Relaxed surfaces of La2WO6 (P212121)

Miller indices refer to the conventional cell with roughly a = 7.6 Å, b = 10.5 Å, c = 12.9 Å. A slab's termination, or an adsorbate's site, needn't be the most stable one. Unless it was free, the lattice is the bulk crystal's, which may come from another functional.

A (001) slab (16 La, 48 O and 8 W atoms), relaxed in r2SCAN:
72
Lattice="7.5167 0 0 0 10.3901 0 0 0 27.9717" pbc="T T F"
O 4.403 5.482 7.995
O 6.191 1.611 8.398
O 1.747 6.11 8.503
O 3.584 0.597 8.665
O 3.77 8.134 8.698
O 1.268 2.716 8.848
La 6.811 6.109 8.782
La 3.875 2.832 8.911
W 3.402 6.393 9.233
O 6.25 3.968 9.423
La 5.483 9.952 9.497
W 7.279 2.391 9.692
La 2.106 9.735 9.797
O 7.464 8.219 9.87
O 5.099 6.548 10.326
O 7.507 0.617 10.362
O 3.335 4.637 10.368
O 5.07 2.001 10.827
O 2.429 7.251 10.83
O 0.135 5.803 11.027
O 2.466 1.52 11.306
O 4.116 9.865 11.381
O 0.072 3.016 11.49
W 0.383 7.576 11.659
La 5.535 4.61 11.772
O 1.305 9.183 12.032
La 1.935 4.626 12.277
W 3.997 1.283 12.363
O 6.383 7.853 12.548
La 0.482 0.884 12.811
La 3.635 7.982 12.867
O 3.941 3.044 13.025
O 3.979 5.726 13.138
O 5.633 0.88 13.238
O 1.266 6.831 13.155
O 2.982 0.576 13.776
O 6.74 4.619 14.195
O 1.874 4.315 14.734
O 5.025 8.754 14.817
O 0.221 9.859 14.833
O 0.183 2.151 14.947
La 7.394 7.604 15.104
La 4.24 4.311 15.161
O 2.624 7.732 15.423
W 0.238 3.912 15.609
La 5.693 0.569 15.695
O 5.063 6.402 15.94
La 1.777 0.585 16.199
W 4.141 8.009 16.312
O 3.83 2.179 16.482
O 0.358 5.72 16.59
O 6.225 3.675 16.665
O 3.893 9.782 16.945
O 1.311 3.194 17.144
O 6.187 8.334 17.141
O 7.093 0.558 17.604
O 3.749 4.579 17.609
O 1.34 9.037 17.646
O 3.706 7.366 18.102
La 5.865 5.85 18.175
W 3.52 2.804 18.279
O 2.492 1.227 18.549
La 1.724 5.633 18.474
W 7.16 9.192 18.739
La 0.116 2.363 19.061
O 5.027 2.479 19.124
La 3.052 9.476 19.19
O 7.342 4.598 19.307
O 0.012 7.451 19.274
O 5.506 9.475 19.469
O 2.433 3.584 19.574
O 0.644 10.103 19.977

A (001) slab with F added as an adsorbate (1 F, 16 La, 48 O and 8 W atoms, net moment 1 μB), relaxed in r2SCAN with the first 52 atoms held:
73
Lattice="7.5167 0 0 0 10.3901 0 0 0 27.9717" pbc="T T F"
O 4.403 5.482 6.745
O 6.191 1.611 7.148
O 1.747 6.11 7.253
O 3.584 0.597 7.415
O 3.77 8.134 7.448
La 6.811 6.109 7.532
O 1.268 2.716 7.598
La 3.875 2.832 7.661
W 3.402 6.393 7.983
O 6.25 3.968 8.173
La 5.483 9.952 8.247
W 7.279 2.391 8.442
La 2.106 9.735 8.547
O 7.464 8.219 8.62
O 7.507 0.617 9.112
O 3.335 4.637 9.118
O 5.099 6.548 9.076
O 5.07 2.001 9.577
O 2.429 7.251 9.58
O 0.135 5.803 9.777
O 2.466 1.52 10.056
O 4.116 9.865 10.131
O 0.072 3.016 10.24
W 0.383 7.576 10.409
La 5.535 4.61 10.522
O 1.305 9.183 10.782
La 1.935 4.626 11.027
W 3.997 1.283 11.113
O 6.383 7.853 11.298
La 0.482 0.884 11.561
La 3.635 7.982 11.617
O 3.941 3.044 11.775
O 3.979 5.726 11.888
O 1.266 6.831 11.905
O 5.633 0.88 11.988
O 2.982 0.576 12.526
O 6.74 4.619 12.945
O 1.874 4.315 13.484
O 5.025 8.754 13.567
O 0.221 9.859 13.583
O 0.183 2.151 13.697
La 4.24 4.311 13.911
La 7.394 7.604 13.854
O 2.624 7.732 14.173
La 5.693 0.569 14.445
W 0.238 3.912 14.359
O 5.063 6.402 14.69
La 1.777 0.585 14.949
W 4.141 8.009 15.062
O 3.83 2.179 15.232
O 0.358 5.72 15.34
O 6.225 3.675 15.415
O 3.856 9.774 15.701
O 1.283 3.078 15.881
O 6.127 8.375 15.926
O 1.186 9.013 16.331
O 7.181 0.412 16.368
O 3.694 4.55 16.395
O 3.691 7.35 16.79
La 5.845 5.733 16.895
W 3.494 2.755 17.033
O 2.487 1.168 17.318
La 1.766 5.684 17.496
W 6.979 9.113 17.584
O 5.031 2.444 17.828
La 0.177 2.349 17.855
O 7.34 7.397 18.045
O 7.342 4.544 18.083
La 3.002 9.331 18.08
O 5.405 9.512 18.343
O 2.404 3.514 18.356
O 0.595 9.997 18.716
F 2.465 7.298 19.135

A (001) slab (16 La, 48 O and 8 W atoms), relaxed in HSE06+D4 with the first 52 atoms held:
72
Lattice="7.5167 0 0 0 10.3901 0 0 0 27.9717" pbc="T T F"
O 4.403 5.482 6.745
O 6.191 1.611 7.148
O 1.747 6.11 7.253
O 3.584 0.597 7.415
O 3.77 8.134 7.448
La 6.811 6.109 7.532
O 1.268 2.716 7.598
La 3.875 2.832 7.661
W 3.402 6.393 7.983
O 6.25 3.968 8.173
La 5.483 9.952 8.247
W 7.279 2.391 8.442
La 2.106 9.735 8.547
O 7.464 8.219 8.62
O 7.507 0.617 9.112
O 3.335 4.637 9.118
O 5.099 6.548 9.076
O 5.07 2.001 9.577
O 2.429 7.251 9.58
O 0.135 5.803 9.777
O 2.466 1.52 10.056
O 4.116 9.865 10.131
O 0.072 3.016 10.24
W 0.383 7.576 10.409
La 5.535 4.61 10.522
O 1.305 9.183 10.782
La 1.935 4.626 11.027
W 3.997 1.283 11.113
O 6.383 7.853 11.298
La 0.482 0.884 11.561
La 3.635 7.982 11.617
O 3.941 3.044 11.775
O 3.979 5.726 11.888
O 1.266 6.831 11.905
O 5.633 0.88 11.988
O 2.982 0.576 12.526
O 6.74 4.619 12.945
O 1.874 4.315 13.484
O 5.025 8.754 13.567
O 0.221 9.859 13.583
O 0.183 2.151 13.697
La 4.24 4.311 13.911
La 7.394 7.604 13.854
O 2.624 7.732 14.173
La 5.693 0.569 14.445
W 0.238 3.912 14.359
O 5.063 6.402 14.69
La 1.777 0.585 14.949
W 4.141 8.009 15.062
O 3.83 2.179 15.232
O 0.358 5.72 15.34
O 6.225 3.675 15.415
O 3.89 9.78 15.678
O 1.308 3.201 15.875
O 6.184 8.332 15.869
O 7.096 0.559 16.334
O 3.752 4.574 16.347
O 1.342 9.054 16.373
O 3.705 7.374 16.836
La 5.873 5.858 16.892
W 3.52 2.805 17.01
La 1.725 5.62 17.195
O 2.488 1.233 17.274
W 7.167 9.194 17.462
La 0.108 2.38 17.761
O 5.014 2.475 17.852
La 3.05 9.487 17.897
O 7.345 4.603 18.016
O 0.011 7.454 17.972
O 5.522 9.477 18.18
O 2.423 3.58 18.287
O 0.654 10.081 18.695

A (001) slab with F added as an adsorbate (1 F, 16 La, 48 O and 8 W atoms, net moment 1 μB), relaxed in HSE06+D4 with the first 52 atoms held:
73
Lattice="7.5167 0 0 0 10.3901 0 0 0 27.9717" pbc="T T F"
O 4.403 5.482 6.745
O 6.191 1.611 7.148
O 1.747 6.11 7.253
O 3.584 0.597 7.415
O 3.77 8.134 7.448
La 6.811 6.109 7.532
O 1.268 2.716 7.598
La 3.875 2.832 7.661
W 3.402 6.393 7.983
O 6.25 3.968 8.173
La 5.483 9.952 8.247
W 7.279 2.391 8.442
La 2.106 9.735 8.547
O 7.464 8.219 8.62
O 7.507 0.617 9.112
O 3.335 4.637 9.118
O 5.099 6.548 9.076
O 5.07 2.001 9.577
O 2.429 7.251 9.58
O 0.135 5.803 9.777
O 2.466 1.52 10.056
O 4.116 9.865 10.131
O 0.072 3.016 10.24
W 0.383 7.576 10.409
La 5.535 4.61 10.522
O 1.305 9.183 10.782
La 1.935 4.626 11.027
W 3.997 1.283 11.113
O 6.383 7.853 11.298
La 0.482 0.884 11.561
La 3.635 7.982 11.617
O 3.941 3.044 11.775
O 3.979 5.726 11.888
O 1.266 6.831 11.905
O 5.633 0.88 11.988
O 2.982 0.576 12.526
O 6.74 4.619 12.945
O 1.874 4.315 13.484
O 5.025 8.754 13.567
O 0.221 9.859 13.583
O 0.183 2.151 13.697
La 4.24 4.311 13.911
La 7.394 7.604 13.854
O 2.624 7.732 14.173
La 5.693 0.569 14.445
W 0.238 3.912 14.359
O 5.063 6.402 14.69
La 1.777 0.585 14.949
W 4.141 8.009 15.062
O 3.83 2.179 15.232
O 0.358 5.72 15.34
O 6.225 3.675 15.415
O 3.837 9.769 15.687
O 1.277 3.08 15.857
O 6.114 8.396 15.895
O 7.186 0.405 16.347
O 1.166 9.018 16.295
O 3.695 4.542 16.383
O 3.693 7.356 16.773
La 5.85 5.732 16.866
W 3.495 2.754 17.016
O 2.484 1.171 17.295
La 1.761 5.669 17.46
W 6.96 9.12 17.556
La 0.176 2.363 17.807
O 5.019 2.442 17.814
O 7.347 4.547 18.046
O 7.318 7.405 17.987
La 3.004 9.331 18.042
O 2.391 3.508 18.317
O 5.393 9.508 18.311
O 0.582 9.983 18.674
F 2.453 7.302 19.081
